Relaxed structures from a DFT study of these cases:
- a 2-atom In cluster on bare GaN(10-10)
- a single In adatom on bare GaN(10-10)
- a 3-atom In cluster on bare GaN(10-10)
- a 4-atom In cluster on bare GaN(10-10)

They can include metastable forms and reference structures, such as a clean host or a free molecule. Learned potentials proposed many of the starting structures, and made any amorphous part.

A slab (Ga48In3N48, net moment 1 μB), relaxed in r2SCAN+rVV10 with the first 48 atoms held:
99
Lattice="10.8451 0 0 -4.9375 9.0948 0 0 0 27.6" pbc="T T F"
N 8.517 0.959 2
N 0.464 2.475 2
N 3.256 3.991 2
N 6.048 5.507 2
N -2.005 7.022 2
N 0.787 8.538 2
Ga 1.319 0.9 2.248
Ga 4.111 2.416 2.248
Ga 6.903 3.932 2.248
Ga -1.15 5.448 2.248
Ga 1.642 6.964 2.248
Ga 4.434 8.479 2.248
Ga 6.825 0.746 2.797
Ga -1.228 2.262 2.797
Ga 1.564 3.778 2.797
Ga 4.356 5.293 2.797
Ga -3.697 6.809 2.797
Ga -0.904 8.325 2.797
N 3.105 0.939 2.882
N 5.898 2.455 2.882
N -2.156 3.97 2.882
N 0.637 5.486 2.882
N 3.429 7.002 2.882
N -4.624 8.518 2.882
N 7.118 0.207 4.729
N -0.935 1.723 4.729
N 1.857 3.238 4.729
N 4.649 4.754 4.729
N -3.404 6.27 4.729
N -0.612 7.786 4.729
Ga -0.011 0.02 4.779
Ga 2.781 1.536 4.779
Ga 5.573 3.052 4.779
Ga -2.48 4.567 4.779
Ga 0.312 6.083 4.779
Ga 3.105 7.599 4.779
N 1.699 0.199 5.649
Ga 8.215 1.514 5.622
N 4.491 1.715 5.649
Ga 0.162 3.03 5.622
N 7.284 3.231 5.649
Ga 2.955 4.546 5.622
N -0.77 4.747 5.649
Ga 5.747 6.062 5.622
N 2.023 6.263 5.649
Ga -2.306 7.578 5.622
N 4.815 7.778 5.649
Ga 0.486 9.093 5.622
Ga 1.402 0.754 7.507
N 8.504 0.958 7.485
Ga 4.187 2.269 7.51
N 0.464 2.471 7.483
Ga 6.984 3.784 7.511
N 3.259 3.991 7.48
Ga -1.076 5.316 7.506
N 6.055 5.503 7.476
Ga 1.711 6.827 7.492
N -2.002 7.032 7.485
Ga 4.508 8.348 7.493
N 0.787 8.536 7.477
Ga 9.593 2.293 8.345
Ga 1.555 3.8 8.349
Ga 6.779 0.774 8.387
N 3.083 0.971 8.408
N 5.878 2.486 8.399
N -2.162 4.002 8.405
Ga 4.362 5.309 8.357
N 0.636 5.511 8.406
Ga 7.133 6.83 8.362
N 3.42 7.012 8.382
Ga -0.907 8.372 8.39
N 6.199 8.536 8.399
N 7.115 0.182 10.244
N -0.916 1.7 10.25
N 4.663 4.727 10.24
N 7.448 6.244 10.246
Ga 3.117 7.603 10.213
N -0.6 7.781 10.241
Ga 0.03 0.003 10.287
Ga 5.575 2.974 10.339
N 1.875 3.216 10.259
Ga -2.458 4.54 10.336
Ga 0.291 6.076 10.289
Ga 2.833 1.487 10.351
Ga 8.124 1.65 10.861
Ga 0.085 3.178 10.877
Ga 2.902 4.663 10.886
Ga -2.372 7.715 10.871
N 1.689 0.192 11.144
N 7.283 3.233 11.115
N -0.757 4.762 11.147
Ga 5.735 6.084 11.064
N 4.809 7.774 11.093
N 4.496 1.696 11.15
N 2.031 6.282 11.152
Ga 5.368 0.053 11.306
In 1.65 7.506 13.074
In 4.767 7.439 13.304
In 3.155 6.727 15.659

A slab (Ga48In3N48, net moment 1 μB), relaxed in PBEsol with the first 48 atoms held:
99
Lattice="10.8451 0 0 -4.9375 9.0948 0 0 0 27.6" pbc="T T F"
N 8.517 0.959 2
N 0.464 2.475 2
N 3.256 3.991 2
N 6.048 5.507 2
N -2.005 7.022 2
N 0.787 8.538 2
Ga 1.319 0.9 2.248
Ga 4.111 2.416 2.248
Ga 6.903 3.932 2.248
Ga -1.15 5.448 2.248
Ga 1.642 6.964 2.248
Ga 4.434 8.479 2.248
Ga 6.825 0.746 2.797
Ga -1.228 2.262 2.797
Ga 1.564 3.778 2.797
Ga 4.356 5.293 2.797
Ga -3.697 6.809 2.797
Ga -0.904 8.325 2.797
N 3.105 0.939 2.882
N 5.898 2.455 2.882
N -2.156 3.97 2.882
N 0.637 5.486 2.882
N 3.429 7.002 2.882
N -4.624 8.518 2.882
N 7.118 0.207 4.729
N -0.935 1.723 4.729
N 1.857 3.238 4.729
N 4.649 4.754 4.729
N -3.404 6.27 4.729
N -0.612 7.786 4.729
Ga -0.011 0.02 4.779
Ga 2.781 1.536 4.779
Ga 5.573 3.052 4.779
Ga -2.48 4.567 4.779
Ga 0.312 6.083 4.779
Ga 3.105 7.599 4.779
N 1.699 0.199 5.649
Ga 8.215 1.514 5.622
N 4.491 1.715 5.649
Ga 0.162 3.03 5.622
N 7.284 3.231 5.649
Ga 2.955 4.546 5.622
N -0.77 4.747 5.649
Ga 5.747 6.062 5.622
N 2.023 6.263 5.649
Ga -2.306 7.578 5.622
N 4.815 7.778 5.649
Ga 0.486 9.093 5.622
Ga 1.402 0.767 7.501
N 8.513 0.956 7.477
Ga 4.186 2.271 7.521
N 0.46 2.475 7.486
Ga 6.969 3.793 7.496
N 3.265 3.996 7.494
Ga -1.068 5.309 7.507
N 6.045 5.506 7.473
Ga 1.716 6.827 7.515
N -2.002 7.022 7.478
Ga 4.501 8.339 7.493
N 0.787 8.547 7.493
Ga 6.824 0.783 8.392
N 3.082 0.962 8.438
Ga 9.586 2.277 8.376
N 5.887 2.488 8.422
Ga 1.551 3.806 8.36
N 8.669 3.986 8.386
Ga 4.361 5.332 8.39
N 0.624 5.513 8.422
Ga 7.135 6.825 8.369
N 3.421 7.035 8.417
Ga -0.927 8.346 8.376
N 6.207 8.534 8.373
N 9.905 1.697 10.245
N 7.445 6.245 10.202
Ga -4.917 9.091 10.216
N 7.137 0.216 10.262
Ga 5.584 3.022 10.318
N 1.874 3.211 10.274
Ga -2.463 4.537 10.256
N 4.682 4.758 10.275
Ga 3.103 7.584 10.308
N -0.599 7.764 10.267
Ga 2.791 1.489 10.369
Ga 0.333 6.057 10.357
Ga 5.353 0.149 10.879
Ga 0.069 3.172 10.859
Ga 2.888 4.701 10.878
Ga -2.334 7.605 11.048
N -0.797 4.749 11.145
N 1.659 0.167 11.167
N 4.49 1.727 11.175
N 7.289 3.245 11.194
Ga 5.746 6.136 11.185
N 2.031 6.279 11.164
N 4.818 7.812 11.16
Ga 8.187 1.554 11.271
In 9.538 0.021 13.035
In 6.995 4.342 13.167
In -3.609 8.004 13.39

A slab (Ga48In3N48, net moment 1 μB), relaxed in rev-vdW-DF2 with the first 48 atoms held:
99
Lattice="10.8451 0 0 -4.9375 9.0948 0 0 0 27.6" pbc="T T F"
N 8.517 0.959 2
N 0.464 2.475 2
N 3.256 3.991 2
N 6.048 5.507 2
N -2.005 7.022 2
N 0.787 8.538 2
Ga 1.319 0.9 2.248
Ga 4.111 2.416 2.248
Ga 6.903 3.932 2.248
Ga -1.15 5.448 2.248
Ga 1.642 6.964 2.248
Ga 4.434 8.479 2.248
Ga 6.825 0.746 2.797
Ga -1.228 2.262 2.797
Ga 1.564 3.778 2.797
Ga 4.356 5.293 2.797
Ga -3.697 6.809 2.797
Ga -0.904 8.325 2.797
N 3.105 0.939 2.882
N 5.898 2.455 2.882
N -2.156 3.97 2.882
N 0.637 5.486 2.882
N 3.429 7.002 2.882
N -4.624 8.518 2.882
N 7.118 0.207 4.729
N -0.935 1.723 4.729
N 1.857 3.238 4.729
N 4.649 4.754 4.729
N -3.404 6.27 4.729
N -0.612 7.786 4.729
Ga -0.011 0.02 4.779
Ga 2.781 1.536 4.779
Ga 5.573 3.052 4.779
Ga -2.48 4.567 4.779
Ga 0.312 6.083 4.779
Ga 3.105 7.599 4.779
N 1.699 0.199 5.649
Ga 8.215 1.514 5.622
N 4.491 1.715 5.649
Ga 0.162 3.03 5.622
N 7.284 3.231 5.649
Ga 2.955 4.546 5.622
N -0.77 4.747 5.649
Ga 5.747 6.062 5.622
N 2.023 6.263 5.649
Ga -2.306 7.578 5.622
N 4.815 7.778 5.649
Ga 0.486 9.093 5.622
Ga 1.404 0.763 7.521
N 8.514 0.957 7.491
Ga 4.187 2.267 7.539
N 0.46 2.475 7.501
Ga 6.973 3.789 7.516
N 3.264 3.996 7.508
Ga -1.066 5.305 7.527
N 6.046 5.506 7.489
Ga 1.718 6.822 7.534
N -2.003 7.022 7.493
Ga 4.504 8.335 7.513
N 0.788 8.546 7.505
Ga 6.827 0.777 8.422
Ga 9.589 2.273 8.41
Ga 1.554 3.801 8.394
N 8.67 3.987 8.426
Ga 4.363 5.327 8.422
Ga 7.137 6.82 8.405
Ga -0.923 8.343 8.405
N 6.208 8.534 8.414
N 3.083 0.962 8.476
N 5.886 2.486 8.456
N 0.624 5.511 8.462
N 3.422 7.034 8.455
N 7.139 0.212 10.303
N 9.903 1.695 10.291
N 1.875 3.212 10.321
Ga 8.381 4.531 10.313
N 4.682 4.756 10.321
N 7.444 6.245 10.256
N -0.596 7.764 10.309
Ga -4.917 9.085 10.274
Ga 2.794 1.487 10.424
Ga 5.587 3.017 10.364
Ga 0.335 6.052 10.413
Ga 3.112 7.579 10.361
Ga 0.072 3.162 10.944
Ga 5.361 0.14 10.964
Ga 2.895 4.693 10.967
Ga -2.331 7.605 11.109
N 1.659 0.17 11.243
N -0.799 4.749 11.225
N 2.032 6.283 11.245
N 4.822 7.811 11.239
Ga 8.188 1.546 11.333
N 4.492 1.729 11.255
N 7.285 3.243 11.258
Ga 5.749 6.127 11.257
In 4.572 9.094 13.163
In 6.959 4.247 13.306
In -3.546 8.053 13.536

A slab (Ga48In3N48, net moment 1 μB), relaxed in PBEsol with the first 48 atoms held:
99
Lattice="10.8451 0 0 -4.9375 9.0948 0 0 0 27.6" pbc="T T F"
N 8.517 0.959 2
N 0.464 2.475 2
N 3.256 3.991 2
N 6.048 5.507 2
N -2.005 7.022 2
N 0.787 8.538 2
Ga 1.319 0.9 2.248
Ga 4.111 2.416 2.248
Ga 6.903 3.932 2.248
Ga -1.15 5.448 2.248
Ga 1.642 6.964 2.248
Ga 4.434 8.479 2.248
Ga 6.825 0.746 2.797
Ga -1.228 2.262 2.797
Ga 1.564 3.778 2.797
Ga 4.356 5.293 2.797
Ga -3.697 6.809 2.797
Ga -0.904 8.325 2.797
N 3.105 0.939 2.882
N 5.898 2.455 2.882
N -2.156 3.97 2.882
N 0.637 5.486 2.882
N 3.429 7.002 2.882
N -4.624 8.518 2.882
N 7.118 0.207 4.729
N -0.935 1.723 4.729
N 1.857 3.238 4.729
N 4.649 4.754 4.729
N -3.404 6.27 4.729
N -0.612 7.786 4.729
Ga -0.011 0.02 4.779
Ga 2.781 1.536 4.779
Ga 5.573 3.052 4.779
Ga -2.48 4.567 4.779
Ga 0.312 6.083 4.779
Ga 3.105 7.599 4.779
N 1.699 0.199 5.649
Ga 8.215 1.514 5.622
N 4.491 1.715 5.649
Ga 0.162 3.03 5.622
N 7.284 3.231 5.649
Ga 2.955 4.546 5.622
N -0.77 4.747 5.649
Ga 5.747 6.062 5.622
N 2.023 6.263 5.649
Ga -2.306 7.578 5.622
N 4.815 7.778 5.649
Ga 0.486 9.093 5.622
Ga 1.402 0.754 7.512
N 8.504 0.958 7.488
Ga 4.187 2.269 7.513
N 0.464 2.471 7.487
Ga 6.984 3.784 7.515
N 3.258 3.991 7.483
Ga -1.075 5.316 7.51
N 6.055 5.504 7.481
Ga 1.711 6.827 7.496
N -2.001 7.032 7.489
Ga 4.508 8.347 7.498
N 0.787 8.537 7.481
Ga 6.78 0.774 8.394
N 3.083 0.972 8.417
Ga 9.594 2.293 8.353
N 5.877 2.487 8.408
Ga 1.555 3.801 8.358
N -2.163 4.003 8.414
Ga 4.361 5.309 8.364
N 0.635 5.513 8.417
Ga 7.133 6.83 8.369
N 3.419 7.013 8.393
Ga -0.907 8.371 8.397
N 6.197 8.537 8.411
N 4.664 4.725 10.249
Ga 3.116 7.603 10.228
Ga 0.03 0.003 10.303
N 7.113 0.184 10.256
N -0.916 1.7 10.261
Ga 5.576 2.974 10.348
N 1.877 3.217 10.271
Ga -2.458 4.54 10.345
Ga 0.29 6.075 10.303
N 7.45 6.245 10.257
N -0.598 7.783 10.253
Ga 2.833 1.488 10.36
Ga 8.122 1.657 10.867
Ga 0.083 3.184 10.881
Ga 2.901 4.668 10.9
Ga -2.374 7.722 10.877
N 7.279 3.24 11.138
Ga 5.733 6.089 11.067
N 4.807 7.776 11.117
N 1.688 0.199 11.166
N 4.493 1.702 11.174
N -0.761 4.766 11.17
N 2.027 6.287 11.177
Ga 5.367 0.058 11.308
In 1.643 7.526 13.091
In 4.719 7.38 13.327
In 3.101 6.891 15.721

A slab (Ga48In3N48, net moment 1 μB), relaxed in rev-vdW-DF2 with the first 48 atoms held:
99
Lattice="10.8451 0 0 -4.9375 9.0948 0 0 0 27.6" pbc="T T F"
N 8.517 0.959 2
N 0.464 2.475 2
N 3.256 3.991 2
N 6.048 5.507 2
N -2.005 7.022 2
N 0.787 8.538 2
Ga 1.319 0.9 2.248
Ga 4.111 2.416 2.248
Ga 6.903 3.932 2.248
Ga -1.15 5.448 2.248
Ga 1.642 6.964 2.248
Ga 4.434 8.479 2.248
Ga 6.825 0.746 2.797
Ga -1.228 2.262 2.797
Ga 1.564 3.778 2.797
Ga 4.356 5.293 2.797
Ga -3.697 6.809 2.797
Ga -0.904 8.325 2.797
N 3.105 0.939 2.882
N 5.898 2.455 2.882
N -2.156 3.97 2.882
N 0.637 5.486 2.882
N 3.429 7.002 2.882
N -4.624 8.518 2.882
N 7.118 0.207 4.729
N -0.935 1.723 4.729
N 1.857 3.238 4.729
N 4.649 4.754 4.729
N -3.404 6.27 4.729
N -0.612 7.786 4.729
Ga -0.011 0.02 4.779
Ga 2.781 1.536 4.779
Ga 5.573 3.052 4.779
Ga -2.48 4.567 4.779
Ga 0.312 6.083 4.779
Ga 3.105 7.599 4.779
N 1.699 0.199 5.649
Ga 8.215 1.514 5.622
N 4.491 1.715 5.649
Ga 0.162 3.03 5.622
N 7.284 3.231 5.649
Ga 2.955 4.546 5.622
N -0.77 4.747 5.649
Ga 5.747 6.062 5.622
N 2.023 6.263 5.649
Ga -2.306 7.578 5.622
N 4.815 7.778 5.649
Ga 0.486 9.093 5.622
Ga 1.404 0.75 7.53
N 8.503 0.958 7.503
Ga 4.188 2.265 7.532
N 0.463 2.471 7.502
Ga 6.986 3.78 7.533
N 3.258 3.991 7.497
Ga -1.072 5.312 7.529
N 6.055 5.504 7.494
Ga 1.714 6.823 7.516
N -2.001 7.033 7.503
Ga 4.51 8.343 7.517
N 0.787 8.537 7.495
Ga 6.784 0.769 8.43
Ga 9.596 2.287 8.389
N 5.878 2.486 8.445
Ga 1.557 3.796 8.392
Ga 4.363 5.304 8.397
Ga 7.136 6.825 8.4
N 3.419 7.013 8.433
Ga -0.904 8.365 8.431
N 6.199 8.536 8.448
N 3.083 0.97 8.455
N -2.162 4.002 8.451
N 0.636 5.513 8.456
N 7.108 0.18 10.306
N -0.918 1.697 10.31
N 1.873 3.215 10.316
N 4.666 4.726 10.294
N 7.453 6.243 10.299
Ga 3.119 7.595 10.284
N -0.593 7.785 10.301
Ga 2.832 1.484 10.413
Ga 5.577 2.971 10.397
Ga -2.454 4.534 10.398
Ga 0.299 6.072 10.357
Ga -4.906 9.09 10.354
Ga 8.123 1.641 10.959
Ga 0.086 3.173 10.973
Ga 2.909 4.654 10.988
Ga -2.367 7.711 10.961
Ga 5.743 6.076 11.144
N 1.686 0.196 11.244
N 7.279 3.239 11.213
N -0.76 4.769 11.247
N 4.809 7.773 11.193
N 4.487 1.713 11.25
N 2.033 6.284 11.254
Ga 5.366 0.056 11.393
In 1.628 7.512 13.209
In 4.774 7.428 13.434
In 3.144 6.648 15.827

A slab (Ga48In4N48), relaxed in r2SCAN+rVV10 with the first 48 atoms held:
100
Lattice="10.8451 0 0 -4.9375 9.0948 0 0 0 27.6" pbc="T T F"
N 8.517 0.959 2
N 0.464 2.475 2
N 3.256 3.991 2
N 6.048 5.507 2
N -2.005 7.022 2
N 0.787 8.538 2
Ga 1.319 0.9 2.248
Ga 4.111 2.416 2.248
Ga 6.903 3.932 2.248
Ga -1.15 5.448 2.248
Ga 1.642 6.964 2.248
Ga 4.434 8.479 2.248
Ga 6.825 0.746 2.797
Ga -1.228 2.262 2.797
Ga 1.564 3.778 2.797
Ga 4.356 5.293 2.797
Ga -3.697 6.809 2.797
Ga -0.904 8.325 2.797
N 3.105 0.939 2.882
N 5.898 2.455 2.882
N -2.156 3.97 2.882
N 0.637 5.486 2.882
N 3.429 7.002 2.882
N -4.624 8.518 2.882
N 7.118 0.207 4.729
N -0.935 1.723 4.729
N 1.857 3.238 4.729
N 4.649 4.754 4.729
N -3.404 6.27 4.729
N -0.612 7.786 4.729
Ga -0.011 0.02 4.779
Ga 2.781 1.536 4.779
Ga 5.573 3.052 4.779
Ga -2.48 4.567 4.779
Ga 0.312 6.083 4.779
Ga 3.105 7.599 4.779
N 1.699 0.199 5.649
Ga 8.215 1.514 5.622
N 4.491 1.715 5.649
Ga 0.162 3.03 5.622
N 7.284 3.231 5.649
Ga 2.955 4.546 5.622
N -0.77 4.747 5.649
Ga 5.747 6.062 5.622
N 2.023 6.263 5.649
Ga -2.306 7.578 5.622
N 4.815 7.778 5.649
Ga 0.486 9.093 5.622
Ga 1.388 0.768 7.494
N 8.525 0.969 7.48
Ga 4.19 2.266 7.515
N 0.445 2.469 7.474
Ga 6.991 3.788 7.515
N 3.248 3.981 7.479
Ga -1.082 5.303 7.496
N 6.062 5.511 7.479
Ga 1.71 6.838 7.485
N -1.997 7.023 7.476
Ga 4.508 8.353 7.489
N 0.78 8.547 7.489
Ga 4.355 5.303 8.324
Ga 6.827 0.796 8.376
N 3.072 0.959 8.414
Ga 9.597 2.295 8.432
N 5.882 2.489 8.406
Ga 1.529 3.772 8.362
N -2.159 4.013 8.42
N 0.633 5.504 8.385
Ga -3.683 6.835 8.379
N 3.42 7.011 8.382
Ga -0.937 8.351 8.383
N 6.209 8.533 8.39
Ga -0.008 0.033 10.227
N 7.133 0.198 10.227
N 1.841 3.221 10.229
N 4.676 4.724 10.24
Ga 0.317 6.046 10.219
N -3.382 6.26 10.243
Ga 3.106 7.6 10.222
Ga 2.782 1.504 10.317
N -0.926 1.74 10.262
Ga 8.378 4.503 10.334
N -0.628 7.758 10.263
Ga 5.644 2.996 10.35
Ga 2.9 4.628 10.823
Ga 5.35 0.143 10.859
Ga 5.702 6.176 10.859
N 4.475 1.714 11.123
N 2.039 6.252 11.132
N 4.804 7.772 11.109
N 1.653 0.205 11.192
N 7.31 3.216 11.163
N -0.747 4.782 11.199
Ga 8.202 1.566 11.281
Ga 0.151 3.081 11.28
Ga -2.38 7.624 11.259
In -0.93 6.181 12.97
In 0.65 1.122 13.07
In 4.118 8.722 13.136
In 1.92 6.84 13.349

A slab (Ga48In4N48), relaxed in r2SCAN+rVV10 with the first 48 atoms held:
100
Lattice="10.8451 0 0 -4.9375 9.0948 0 0 0 27.6" pbc="T T F"
N 8.517 0.959 2
N 0.464 2.475 2
N 3.256 3.991 2
N 6.048 5.507 2
N -2.005 7.022 2
N 0.787 8.538 2
Ga 1.319 0.9 2.248
Ga 4.111 2.416 2.248
Ga 6.903 3.932 2.248
Ga -1.15 5.448 2.248
Ga 1.642 6.964 2.248
Ga 4.434 8.479 2.248
Ga 6.825 0.746 2.797
Ga -1.228 2.262 2.797
Ga 1.564 3.778 2.797
Ga 4.356 5.293 2.797
Ga -3.697 6.809 2.797
Ga -0.904 8.325 2.797
N 3.105 0.939 2.882
N 5.898 2.455 2.882
N -2.156 3.97 2.882
N 0.637 5.486 2.882
N 3.429 7.002 2.882
N -4.624 8.518 2.882
N 7.118 0.207 4.729
N -0.935 1.723 4.729
N 1.857 3.238 4.729
N 4.649 4.754 4.729
N -3.404 6.27 4.729
N -0.612 7.786 4.729
Ga -0.011 0.02 4.779
Ga 2.781 1.536 4.779
Ga 5.573 3.052 4.779
Ga -2.48 4.567 4.779
Ga 0.312 6.083 4.779
Ga 3.105 7.599 4.779
N 1.699 0.199 5.649
Ga 8.215 1.514 5.622
N 4.491 1.715 5.649
Ga 0.162 3.03 5.622
N 7.284 3.231 5.649
Ga 2.955 4.546 5.622
N -0.77 4.747 5.649
Ga 5.747 6.062 5.622
N 2.023 6.263 5.649
Ga -2.306 7.578 5.622
N 4.815 7.778 5.649
Ga 0.486 9.093 5.622
Ga 1.415 0.762 7.49
N 8.505 0.952 7.479
Ga 4.19 2.269 7.529
N 0.468 2.474 7.48
Ga 6.962 3.799 7.499
N 3.269 3.994 7.478
Ga -1.075 5.322 7.489
N 6.05 5.511 7.471
Ga 1.727 6.835 7.51
N -2.007 7.021 7.473
Ga 4.498 8.329 7.488
N 0.768 8.538 7.5
Ga 9.594 2.287 8.32
Ga 1.569 3.801 8.341
N -4.632 8.533 8.324
Ga 6.798 0.77 8.367
N 3.08 0.964 8.436
N 5.896 2.487 8.437
N -2.166 3.989 8.386
Ga 4.362 5.338 8.38
N 0.627 5.503 8.388
Ga -3.702 6.822 8.406
N 3.418 7.044 8.43
Ga -0.958 8.336 8.412
N 9.913 1.681 10.219
Ga -2.482 4.602 10.227
N 4.645 4.751 10.225
N 7.431 6.272 10.224
Ga -4.897 9.034 10.153
N 7.135 0.203 10.284
N 1.885 3.193 10.25
Ga 0.354 6.107 10.254
N -0.647 7.762 10.284
Ga 2.781 1.443 10.382
Ga 5.554 3.048 10.352
Ga 3.161 7.584 10.368
Ga 0.112 3.12 10.827
Ga 5.329 0.117 10.907
Ga 8.141 1.676 10.897
Ga 2.884 4.689 10.87
N -0.74 4.729 11.089
N 2.02 6.271 11.131
N 1.624 0.157 11.184
N 4.49 1.71 11.159
N 7.301 3.294 11.209
N 4.874 7.825 11.16
Ga 5.693 6.081 11.264
Ga -2.365 7.54 11.373
In 5.984 8.836 13.042
In 7.15 4.886 13.097
In -0.657 5.541 13.227
In -2.491 7.235 14.623

A slab (Ga48In4N48), relaxed in r2SCAN+rVV10 with the first 48 atoms held:
100
Lattice="10.8451 0 0 -4.9375 9.0948 0 0 0 27.6" pbc="T T F"
N 8.517 0.959 2
N 0.464 2.475 2
N 3.256 3.991 2
N 6.048 5.507 2
N -2.005 7.022 2
N 0.787 8.538 2
Ga 1.319 0.9 2.248
Ga 4.111 2.416 2.248
Ga 6.903 3.932 2.248
Ga -1.15 5.448 2.248
Ga 1.642 6.964 2.248
Ga 4.434 8.479 2.248
Ga 6.825 0.746 2.797
Ga -1.228 2.262 2.797
Ga 1.564 3.778 2.797
Ga 4.356 5.293 2.797
Ga -3.697 6.809 2.797
Ga -0.904 8.325 2.797
N 3.105 0.939 2.882
N 5.898 2.455 2.882
N -2.156 3.97 2.882
N 0.637 5.486 2.882
N 3.429 7.002 2.882
N -4.624 8.518 2.882
N 7.118 0.207 4.729
N -0.935 1.723 4.729
N 1.857 3.238 4.729
N 4.649 4.754 4.729
N -3.404 6.27 4.729
N -0.612 7.786 4.729
Ga -0.011 0.02 4.779
Ga 2.781 1.536 4.779
Ga 5.573 3.052 4.779
Ga -2.48 4.567 4.779
Ga 0.312 6.083 4.779
Ga 3.105 7.599 4.779
N 1.699 0.199 5.649
Ga 8.215 1.514 5.622
N 4.491 1.715 5.649
Ga 0.162 3.03 5.622
N 7.284 3.231 5.649
Ga 2.955 4.546 5.622
N -0.77 4.747 5.649
Ga 5.747 6.062 5.622
N 2.023 6.263 5.649
Ga -2.306 7.578 5.622
N 4.815 7.778 5.649
Ga 0.486 9.093 5.622
Ga 1.384 0.772 7.491
N 8.526 0.961 7.473
Ga 4.183 2.287 7.486
N 0.46 2.485 7.492
Ga 6.977 3.802 7.486
N 3.252 3.994 7.492
Ga -1.071 5.305 7.507
N 6.035 5.505 7.481
Ga 1.726 6.815 7.513
N -2.006 7.022 7.484
Ga 4.509 8.336 7.507
N 0.793 8.534 7.473
Ga 6.832 0.755 8.364
N 3.1 0.949 8.384
Ga 9.596 2.283 8.387
N 5.893 2.464 8.365
Ga 1.545 3.821 8.399
N 8.664 3.989 8.394
Ga 4.329 5.331 8.41
N 0.613 5.518 8.409
Ga 7.117 6.833 8.354
N 3.416 7.034 8.4
Ga -0.895 8.337 8.355
N -4.626 8.555 8.401
N 7.14 0.18 10.209
Ga 2.798 1.525 10.215
Ga 5.594 3.042 10.192
N -3.394 6.259 10.218
N 9.891 1.701 10.262
N 1.851 3.212 10.262
Ga -2.446 4.545 10.269
N 4.672 4.738 10.258
Ga 0.362 6.025 10.349
Ga 3.131 7.536 10.339
N -0.584 7.768 10.268
Ga 5.869 9.074 10.287
Ga -2.362 7.682 10.867
Ga 5.419 0.066 11.013
Ga 0.075 3.14 11.037
Ga 8.178 1.538 11.132
N 4.51 1.717 11.079
N 7.26 3.236 11.134
N -0.794 4.751 11.13
N 2.047 6.224 11.127
Ga 5.707 6.169 11.112
N 4.826 7.783 11.13
N 1.71 0.207 11.162
Ga 2.932 4.598 11.191
In 1.285 1.431 13.039
In 6.552 4.341 13.019
In 3.99 2.661 13.132
In 6.646 1.266 13.465

A slab (Ga48In4N48), relaxed in r2SCAN+rVV10 with the first 48 atoms held:
100
Lattice="10.8451 0 0 -4.9375 9.0948 0 0 0 27.6" pbc="T T F"
N 8.517 0.959 2
N 0.464 2.475 2
N 3.256 3.991 2
N 6.048 5.507 2
N -2.005 7.022 2
N 0.787 8.538 2
Ga 1.319 0.9 2.248
Ga 4.111 2.416 2.248
Ga 6.903 3.932 2.248
Ga -1.15 5.448 2.248
Ga 1.642 6.964 2.248
Ga 4.434 8.479 2.248
Ga 6.825 0.746 2.797
Ga -1.228 2.262 2.797
Ga 1.564 3.778 2.797
Ga 4.356 5.293 2.797
Ga -3.697 6.809 2.797
Ga -0.904 8.325 2.797
N 3.105 0.939 2.882
N 5.898 2.455 2.882
N -2.156 3.97 2.882
N 0.637 5.486 2.882
N 3.429 7.002 2.882
N -4.624 8.518 2.882
N 7.118 0.207 4.729
N -0.935 1.723 4.729
N 1.857 3.238 4.729
N 4.649 4.754 4.729
N -3.404 6.27 4.729
N -0.612 7.786 4.729
Ga -0.011 0.02 4.779
Ga 2.781 1.536 4.779
Ga 5.573 3.052 4.779
Ga -2.48 4.567 4.779
Ga 0.312 6.083 4.779
Ga 3.105 7.599 4.779
N 1.699 0.199 5.649
Ga 8.215 1.514 5.622
N 4.491 1.715 5.649
Ga 0.162 3.03 5.622
N 7.284 3.231 5.649
Ga 2.955 4.546 5.622
N -0.77 4.747 5.649
Ga 5.747 6.062 5.622
N 2.023 6.263 5.649
Ga -2.306 7.578 5.622
N 4.815 7.778 5.649
Ga 0.486 9.093 5.622
Ga 1.389 0.755 7.495
N 8.51 0.956 7.487
Ga 4.185 2.282 7.491
N 0.462 2.475 7.486
Ga 6.982 3.798 7.488
N 3.264 4.001 7.489
Ga -1.079 5.316 7.508
N 6.048 5.506 7.477
Ga 1.727 6.818 7.514
N -2.012 7.028 7.488
Ga 4.508 8.337 7.511
N 0.792 8.532 7.473
Ga 1.548 3.82 8.347
Ga 6.801 0.74 8.393
N 3.09 0.955 8.379
Ga 9.596 2.284 8.351
N 5.899 2.467 8.362
N 8.668 3.989 8.407
Ga 4.356 5.35 8.396
N 0.615 5.512 8.403
Ga 7.114 6.83 8.381
N 3.414 7.039 8.409
Ga -0.893 8.349 8.371
N -4.633 8.553 8.412
Ga 2.806 1.507 10.236
Ga 5.563 3.035 10.192
N 4.681 4.751 10.244
N 7.427 6.261 10.246
N -0.57 7.786 10.242
N 7.112 0.17 10.269
N 9.919 1.693 10.273
N 1.853 3.2 10.251
Ga -2.472 4.577 10.292
Ga 0.336 6.065 10.338
Ga 5.881 9.033 10.316
Ga 3.157 7.561 10.362
Ga -2.338 7.667 10.839
Ga 8.131 1.606 10.901
Ga 0.067 3.194 10.876
Ga 2.906 4.67 10.89
N 4.5 1.715 11.002
N 7.264 3.231 11.141
N -0.796 4.764 11.137
N 2.034 6.24 11.114
N 1.722 0.19 11.168
N 4.827 7.778 11.178
Ga 5.414 0.011 11.259
Ga 5.719 6.132 11.32
In 6.33 4.092 13.053
In 4.614 1.55 13.289
In 1.53 0.687 13.386
In 4.851 3.318 15.602
